Relaxed structures from a DFT study of SiH2F adsorbed on Si-terminated C49-TiSi2(021) (axes a < c < b)

They can include metastable forms and reference structures, such as a clean host or a free molecule. Learned potentials proposed many of the starting structures, and made any amorphous part.

A slab (FH2Si61Ti30), relaxed in rev-vdW-DF2 with the first 50 atoms held:
94
Lattice="11.7086 0 0 -1.6479 11.592 0 0 0 25" pbc="T T F"
Si 1.822 2.099 6
Si 10.859 4.418 6
Si 8.188 6.736 6
Si 5.517 9.055 6
Si 2.845 11.373 6
Si 8.806 2.053 6.371
Si 6.135 4.371 6.371
Si 3.464 6.689 6.371
Si 0.793 9.008 6.371
Si 9.83 11.326 6.371
Ti 7.108 0.096 7.026
Ti 4.437 2.414 7.026
Ti 1.766 4.732 7.026
Ti -0.906 7.051 7.026
Ti 8.132 9.369 7.026
Ti 11.299 2.226 7.299
Ti 8.627 4.544 7.299
Ti 5.956 6.863 7.299
Ti 3.285 9.181 7.299
Ti 0.614 11.499 7.299
Si 9.6 0.269 7.954
Si 6.929 2.587 7.954
Si 4.258 4.906 7.954
Si 1.586 7.224 7.954
Si -1.085 9.543 7.954
Si 4.876 0.222 8.325
Si 2.205 2.541 8.325
Si -0.466 4.859 8.325
Si 8.571 7.177 8.325
Si 5.9 9.496 8.325
Si 0.732 0.844 9.162
Si 9.77 3.162 9.162
Si 7.098 5.481 9.162
Si 4.427 7.799 9.162
Si 1.756 10.117 9.162
Si 7.717 0.797 9.533
Si 5.045 3.115 9.533
Si 2.374 5.434 9.533
Si -0.297 7.752 9.533
Si 8.74 10.07 9.533
Ti 3.347 1.158 10.188
Ti 0.676 3.477 10.188
Ti 9.713 5.795 10.188
Ti 7.042 8.114 10.188
Ti 4.371 10.432 10.188
Ti 10.209 0.97 10.46
Ti 7.538 3.289 10.46
Ti 4.866 5.607 10.46
Ti 2.195 7.926 10.46
Ti -0.476 10.244 10.46
Si 5.842 1.337 11.133
Si 3.174 3.657 11.136
Si 9.54 8.295 11.136
Si 6.867 10.609 11.133
Si 0.506 5.979 11.152
Si 1.146 1.315 11.503
Si 10.15 3.6 11.482
Si 7.505 5.956 11.503
Si 4.837 8.276 11.511
Si 2.17 10.59 11.51
Si 8.698 1.928 12.327
Si 6.027 4.259 12.317
Si 3.365 6.58 12.326
Si 0.698 8.895 12.325
Si 9.734 11.204 12.316
Si 3.929 1.821 12.807
Si 1.265 4.145 12.843
Si 10.292 6.471 12.846
Si 7.616 8.782 12.811
Si 4.949 11.099 12.802
Ti 11.256 2.136 13.313
Ti 8.544 4.489 13.311
Ti 5.914 6.806 13.325
Ti 3.24 9.131 13.343
Ti 0.563 11.453 13.321
Ti 6.462 2.047 13.611
Ti 3.789 4.365 13.617
Ti 10.156 9.003 13.617
Ti 7.483 11.323 13.611
Ti 1.146 6.717 13.664
Si 11.004 4.584 14.257
Si 4.803 0.126 14.366
Si 2.137 2.419 14.367
Si 8.463 7.09 14.369
Si 5.814 9.411 14.367
Si 8.902 2.163 14.642
Si 6.219 4.462 14.631
Si 3.607 6.792 14.632
Si 0.877 9.17 14.629
Si 9.909 11.422 14.631
H 1.111 6.743 15.617
Si 0.14 5.633 16.122
H -0.808 6.365 17.003
F 1.08 4.716 17.058

A slab (FH2Si61Ti30), relaxed in rev-vdW-DF2 with the first 50 atoms held:
94
Lattice="11.7086 0 0 -1.6479 11.592 0 0 0 25" pbc="T T F"
Si 1.822 2.099 6
Si 10.859 4.418 6
Si 8.188 6.736 6
Si 5.517 9.055 6
Si 2.845 11.373 6
Si 8.806 2.053 6.371
Si 6.135 4.371 6.371
Si 3.464 6.689 6.371
Si 0.793 9.008 6.371
Si 9.83 11.326 6.371
Ti 7.108 0.096 7.026
Ti 4.437 2.414 7.026
Ti 1.766 4.732 7.026
Ti -0.906 7.051 7.026
Ti 8.132 9.369 7.026
Ti 11.299 2.226 7.299
Ti 8.627 4.544 7.299
Ti 5.956 6.863 7.299
Ti 3.285 9.181 7.299
Ti 0.614 11.499 7.299
Si 9.6 0.269 7.954
Si 6.929 2.587 7.954
Si 4.258 4.906 7.954
Si 1.586 7.224 7.954
Si -1.085 9.543 7.954
Si 4.876 0.222 8.325
Si 2.205 2.541 8.325
Si -0.466 4.859 8.325
Si 8.571 7.177 8.325
Si 5.9 9.496 8.325
Si 0.732 0.844 9.162
Si 9.77 3.162 9.162
Si 7.098 5.481 9.162
Si 4.427 7.799 9.162
Si 1.756 10.117 9.162
Si 7.717 0.797 9.533
Si 5.045 3.115 9.533
Si 2.374 5.434 9.533
Si -0.297 7.752 9.533
Si 8.74 10.07 9.533
Ti 3.347 1.158 10.188
Ti 0.676 3.477 10.188
Ti 9.713 5.795 10.188
Ti 7.042 8.114 10.188
Ti 4.371 10.432 10.188
Ti 10.209 0.97 10.46
Ti 7.538 3.289 10.46
Ti 4.866 5.607 10.46
Ti 2.195 7.926 10.46
Ti -0.476 10.244 10.46
Si 5.849 1.342 11.146
Si 3.172 3.662 11.132
Si 0.501 5.972 11.133
Si 9.537 8.292 11.133
Si 6.874 10.611 11.132
Si 1.141 1.32 11.507
Si 10.184 3.643 11.512
Si 7.516 5.959 11.512
Si 4.841 8.27 11.507
Si 2.139 10.559 11.482
Si 8.717 1.945 12.318
Si 6.042 4.267 12.318
Si 3.369 6.571 12.321
Si 0.685 8.884 12.329
Si 9.726 11.215 12.321
Si 3.916 1.844 12.836
Si 1.25 4.142 12.811
Si 10.291 6.461 12.803
Si 7.621 8.775 12.811
Si 4.97 11.091 12.835
Ti 11.252 2.168 13.328
Ti 8.581 4.491 13.338
Ti 5.906 6.809 13.327
Ti 3.236 9.1 13.312
Ti 0.541 11.44 13.312
Ti 6.485 2.076 13.603
Ti 3.79 4.361 13.62
Ti 1.116 6.682 13.613
Ti 10.153 9 13.613
Ti 7.479 11.321 13.62
Si 4.698 0.016 14.232
Si 2.095 2.45 14.37
Si -0.556 4.77 14.365
Si 8.495 7.076 14.365
Si 5.826 9.374 14.37
Si 8.911 2.148 14.63
Si 6.215 4.488 14.63
Si 3.542 6.785 14.635
Si 0.883 9.112 14.642
Si 9.913 11.417 14.635
Si 5.148 0.52 16.475
F 6.204 1.764 16.579
H 3.907 0.947 17.183
H 4.132 10.95 17.164

A slab (FH2Si61Ti30), relaxed in rev-vdW-DF2 with the first 50 atoms held:
94
Lattice="11.7086 0 0 -1.6479 11.592 0 0 0 25" pbc="T T F"
Si 1.822 2.099 6
Si 10.859 4.418 6
Si 8.188 6.736 6
Si 5.517 9.055 6
Si 2.845 11.373 6
Si 8.806 2.053 6.371
Si 6.135 4.371 6.371
Si 3.464 6.689 6.371
Si 0.793 9.008 6.371
Si 9.83 11.326 6.371
Ti 7.108 0.096 7.026
Ti 4.437 2.414 7.026
Ti 1.766 4.732 7.026
Ti -0.906 7.051 7.026
Ti 8.132 9.369 7.026
Ti 11.299 2.226 7.299
Ti 8.627 4.544 7.299
Ti 5.956 6.863 7.299
Ti 3.285 9.181 7.299
Ti 0.614 11.499 7.299
Si 9.6 0.269 7.954
Si 6.929 2.587 7.954
Si 4.258 4.906 7.954
Si 1.586 7.224 7.954
Si -1.085 9.543 7.954
Si 4.876 0.222 8.325
Si 2.205 2.541 8.325
Si -0.466 4.859 8.325
Si 8.571 7.177 8.325
Si 5.9 9.496 8.325
Si 0.732 0.844 9.162
Si 9.77 3.162 9.162
Si 7.098 5.481 9.162
Si 4.427 7.799 9.162
Si 1.756 10.117 9.162
Si 7.717 0.797 9.533
Si 5.045 3.115 9.533
Si 2.374 5.434 9.533
Si -0.297 7.752 9.533
Si 8.74 10.07 9.533
Ti 3.347 1.158 10.188
Ti 0.676 3.477 10.188
Ti 9.713 5.795 10.188
Ti 7.042 8.114 10.188
Ti 4.371 10.432 10.188
Ti 10.209 0.97 10.46
Ti 7.538 3.289 10.46
Ti 4.866 5.607 10.46
Ti 2.195 7.926 10.46
Ti -0.476 10.244 10.46
Si 5.843 1.337 11.134
Si 3.18 3.655 11.132
Si 0.503 5.976 11.135
Si 9.537 8.299 11.132
Si 6.868 10.61 11.135
Si 1.147 1.316 11.511
Si 10.157 3.609 11.486
Si 7.507 5.957 11.511
Si 4.847 8.283 11.514
Si 2.175 10.602 11.514
Si 8.703 1.933 12.328
Si 6.034 4.263 12.324
Si 3.382 6.586 12.317
Si 0.702 8.912 12.317
Si 9.737 11.21 12.324
Si 3.926 1.821 12.812
Si 1.276 4.138 12.827
Si 10.283 6.483 12.827
Si 7.617 8.78 12.812
Si 4.952 11.102 12.806
Ti 11.252 2.154 13.319
Ti 8.563 4.488 13.319
Ti 5.906 6.808 13.337
Ti 3.243 9.133 13.334
Ti 0.566 11.442 13.337
Ti 6.461 2.05 13.616
Ti 3.783 4.366 13.617
Ti 1.142 6.712 13.553
Ti 10.156 8.996 13.617
Ti 7.486 11.322 13.616
Si -0.616 4.687 14.249
Si 4.803 0.123 14.364
Si 2.128 2.425 14.369
Si 8.467 7.085 14.37
Si 5.812 9.409 14.364
Si 8.899 2.16 14.644
Si 6.217 4.465 14.639
Si 3.538 6.786 14.635
Si 0.878 9.095 14.635
Si 9.911 11.42 14.639
Si -0.299 5.055 16.553
H 1.106 4.783 16.973
H -0.739 6.417 16.969
F 10.461 3.986 17.321

A slab (FH2Si61Ti30), relaxed in rev-vdW-DF2 with the first 50 atoms held:
94
Lattice="11.7086 0 0 -1.6479 11.592 0 0 0 25" pbc="T T F"
Si 1.822 2.099 6
Si 10.859 4.418 6
Si 8.188 6.736 6
Si 5.517 9.055 6
Si 2.845 11.373 6
Si 8.806 2.053 6.371
Si 6.135 4.371 6.371
Si 3.464 6.689 6.371
Si 0.793 9.008 6.371
Si 9.83 11.326 6.371
Ti 7.108 0.096 7.026
Ti 4.437 2.414 7.026
Ti 1.766 4.732 7.026
Ti -0.906 7.051 7.026
Ti 8.132 9.369 7.026
Ti 11.299 2.226 7.299
Ti 8.627 4.544 7.299
Ti 5.956 6.863 7.299
Ti 3.285 9.181 7.299
Ti 0.614 11.499 7.299
Si 9.6 0.269 7.954
Si 6.929 2.587 7.954
Si 4.258 4.906 7.954
Si 1.586 7.224 7.954
Si -1.085 9.543 7.954
Si 4.876 0.222 8.325
Si 2.205 2.541 8.325
Si -0.466 4.859 8.325
Si 8.571 7.177 8.325
Si 5.9 9.496 8.325
Si 0.732 0.844 9.162
Si 9.77 3.162 9.162
Si 7.098 5.481 9.162
Si 4.427 7.799 9.162
Si 1.756 10.117 9.162
Si 7.717 0.797 9.533
Si 5.045 3.115 9.533
Si 2.374 5.434 9.533
Si -0.297 7.752 9.533
Si 8.74 10.07 9.533
Ti 3.347 1.158 10.188
Ti 0.676 3.477 10.188
Ti 9.713 5.795 10.188
Ti 7.042 8.114 10.188
Ti 4.371 10.432 10.188
Ti 10.209 0.97 10.46
Ti 7.538 3.289 10.46
Ti 4.866 5.607 10.46
Ti 2.195 7.926 10.46
Ti -0.476 10.244 10.46
Si 5.85 1.33 11.133
Si 3.167 3.663 11.121
Si 0.497 5.971 11.131
Si 9.557 8.282 11.115
Si 6.856 10.615 11.135
Si 1.157 1.324 11.518
Si 10.187 3.643 11.516
Si 7.518 5.964 11.514
Si 4.829 8.291 11.536
Si 2.182 10.59 11.53
Si 8.714 1.949 12.32
Si 6.046 4.275 12.324
Si 0.71 8.9 12.317
Si 9.751 11.224 12.328
Si 3.378 6.622 12.394
Si 7.674 8.775 12.73
Si 3.922 1.844 12.759
Si 1.249 4.135 12.792
Si 10.281 6.454 12.813
Si 4.948 11.108 12.851
Ti 11.25 2.166 13.333
Ti 8.574 4.487 13.338
Ti 5.933 6.827 13.338
Ti 0.58 11.443 13.355
Ti 3.234 9.162 13.467
Ti 6.455 2.064 13.613
Ti 3.781 4.358 13.574
Ti 1.098 6.66 13.571
Ti 10.16 8.995 13.594
Ti 7.505 11.328 13.605
Si 2.144 2.438 14.347
Si -0.558 4.753 14.35
Si 8.471 7.093 14.349
Si 5.974 9.353 14.306
Si 4.734 0.232 14.36
Si 8.887 2.147 14.632
Si 6.203 4.474 14.644
Si 0.819 9.063 14.638
Si 9.921 11.416 14.646
Si 3.496 6.609 14.777
H 3.545 9.724 15.292
Si 3.761 8.417 16.169
H 5.038 8.676 16.891
F 2.586 8.564 17.276

A slab (FH2Si61Ti30), relaxed in rev-vdW-DF2 with the first 50 atoms held:
94
Lattice="11.7086 0 0 -1.6479 11.592 0 0 0 25" pbc="T T F"
Si 1.822 2.099 6
Si 10.859 4.418 6
Si 8.188 6.736 6
Si 5.517 9.055 6
Si 2.845 11.373 6
Si 8.806 2.053 6.371
Si 6.135 4.371 6.371
Si 3.464 6.689 6.371
Si 0.793 9.008 6.371
Si 9.83 11.326 6.371
Ti 7.108 0.096 7.026
Ti 4.437 2.414 7.026
Ti 1.766 4.732 7.026
Ti -0.906 7.051 7.026
Ti 8.132 9.369 7.026
Ti 11.299 2.226 7.299
Ti 8.627 4.544 7.299
Ti 5.956 6.863 7.299
Ti 3.285 9.181 7.299
Ti 0.614 11.499 7.299
Si 9.6 0.269 7.954
Si 6.929 2.587 7.954
Si 4.258 4.906 7.954
Si 1.586 7.224 7.954
Si -1.085 9.543 7.954
Si 4.876 0.222 8.325
Si 2.205 2.541 8.325
Si -0.466 4.859 8.325
Si 8.571 7.177 8.325
Si 5.9 9.496 8.325
Si 0.732 0.844 9.162
Si 9.77 3.162 9.162
Si 7.098 5.481 9.162
Si 4.427 7.799 9.162
Si 1.756 10.117 9.162
Si 7.717 0.797 9.533
Si 5.045 3.115 9.533
Si 2.374 5.434 9.533
Si -0.297 7.752 9.533
Si 8.74 10.07 9.533
Ti 3.347 1.158 10.188
Ti 0.676 3.477 10.188
Ti 9.713 5.795 10.188
Ti 7.042 8.114 10.188
Ti 4.371 10.432 10.188
Ti 10.209 0.97 10.46
Ti 7.538 3.289 10.46
Ti 4.866 5.607 10.46
Ti 2.195 7.926 10.46
Ti -0.476 10.244 10.46
Si 5.842 1.336 11.133
Si 3.179 3.656 11.132
Si 0.506 5.979 11.146
Si 9.538 8.298 11.132
Si 6.867 10.609 11.133
Si 1.146 1.315 11.507
Si 10.153 3.604 11.482
Si 7.507 5.957 11.507
Si 4.842 8.28 11.512
Si 2.173 10.596 11.512
Si 8.699 1.929 12.329
Si 6.031 4.26 12.321
Si 3.374 6.582 12.318
Si 0.699 8.904 12.318
Si 9.735 11.207 12.321
Si 3.925 1.82 12.811
Si 1.275 4.136 12.836
Si 10.282 6.481 12.836
Si 7.615 8.779 12.811
Si 4.948 11.097 12.804
Ti 11.25 2.145 13.312
Ti 8.555 4.485 13.312
Ti 5.909 6.805 13.327
Ti 3.238 9.127 13.338
Ti 0.563 11.445 13.327
Ti 6.459 2.045 13.613
Ti 3.784 4.366 13.62
Ti 1.143 6.713 13.602
Ti 10.156 8.998 13.62
Ti 7.482 11.319 13.613
Si -0.645 4.653 14.233
Si 4.8 0.121 14.365
Si 2.131 2.419 14.37
Si 8.461 7.087 14.37
Si 5.81 9.406 14.365
Si 8.897 2.157 14.642
Si 6.218 4.462 14.635
Si 3.568 6.784 14.63
Si 0.872 9.124 14.63
Si 9.908 11.421 14.635
Si -0.204 5.163 16.476
F 0.865 6.396 16.581
H 0.411 3.997 17.174
H 10.264 5.606 17.175
